Relaxed point defects in BaAs2Zn2B3N3 (P321)

Each is one defect in a periodic cell, named by the atoms that it adds and removes. Nearby atoms may have rearranged, and its site needn't be the most stable one. Unless it was free, the lattice is the bulk crystal's, which may come from another functional.

One N vacancy (As14B21Ba7N20Zn14, net moment 1 μB), relaxed in r2SCAN:
76
Lattice="-2.1512 -11.1782 0 10.7562 3.7261 0 0 14.9043 11.5379" pbc="T T T"
Ba -0.036 -7.38 0.002
As -0.032 -4.914 2.236
As 4.267 -4.916 2.225
As 2.122 -1.198 2.248
As 4.275 2.527 2.218
As 8.576 2.534 2.233
As 6.42 -1.196 2.251
As -0.029 2.532 2.297
Zn 2.122 -6.159 2.629
Zn -0.028 -2.437 2.635
Zn 4.275 -2.439 2.634
Zn 8.569 -2.432 2.634
Zn 2.134 1.283 2.633
Zn 6.424 1.286 2.625
Zn 8.57 5.017 2.643
N 2.157 1.189 5.629
B 1.346 2.381 5.639
N 4.309 4.899 5.614
N 8.716 4.973 5.628
N 0.033 -2.525 5.677
B 1.482 -0.069 5.747
N 0.054 -0.014 5.745
N 6.488 1.198 5.682
B -0.572 1.278 5.664
B 5.776 2.449 5.735
N 2.099 3.63 5.684
B 3.566 3.652 5.692
N 6.51 3.691 5.714
B 7.961 3.711 5.723
B 5.759 4.911 5.722
B 3.609 6.15 5.739
N 6.503 8.634 5.726
B -0.675 -1.268 5.765
B 3.631 -1.299 5.8
N 4.329 -0.045 5.793
B 5.765 -0.042 5.823
B 3.605 1.197 5.751
B 7.925 1.199 5.78
N 4.324 2.439 5.814
N 8.649 2.454 5.844
B 1.446 4.904 5.814
B 7.934 6.164 5.845
N 0.029 7.399 5.817
B 1.463 7.403 5.79
N 4.334 7.391 5.756
B 5.772 7.394 5.783
B 3.62 8.633 5.771
N 2.193 -1.305 5.878
N 0.022 4.886 5.906
N 2.175 6.149 5.867
N 6.488 6.149 5.867
B 7.932 8.634 5.919
B 10.07 9.876 5.911
N 8.655 7.385 6.023
N 8.632 9.892 6.012
B -0.679 3.669 6.248
Zn -0.095 2.631 8.543
Zn 4.248 2.526 8.863
Zn 6.41 6.249 8.871
Zn 2.109 6.282 8.888
Zn -0.044 10.003 8.872
Zn 4.276 10.011 8.861
Zn 8.566 10.009 8.879
As 4.233 12.5 9.213
As 4.254 5.02 9.266
As 8.566 5.036 9.252
As -0.042 5.058 9.337
As 6.419 8.745 9.292
As 2.118 8.763 9.279
As 8.563 12.486 9.285
Ba 4.266 7.506 11.515
Ba 8.585 7.498 11.509
Ba 6.411 11.232 11.511
Ba 2.116 11.27 11.467
Ba 4.247 14.938 11.483
Ba 8.564 14.964 11.513
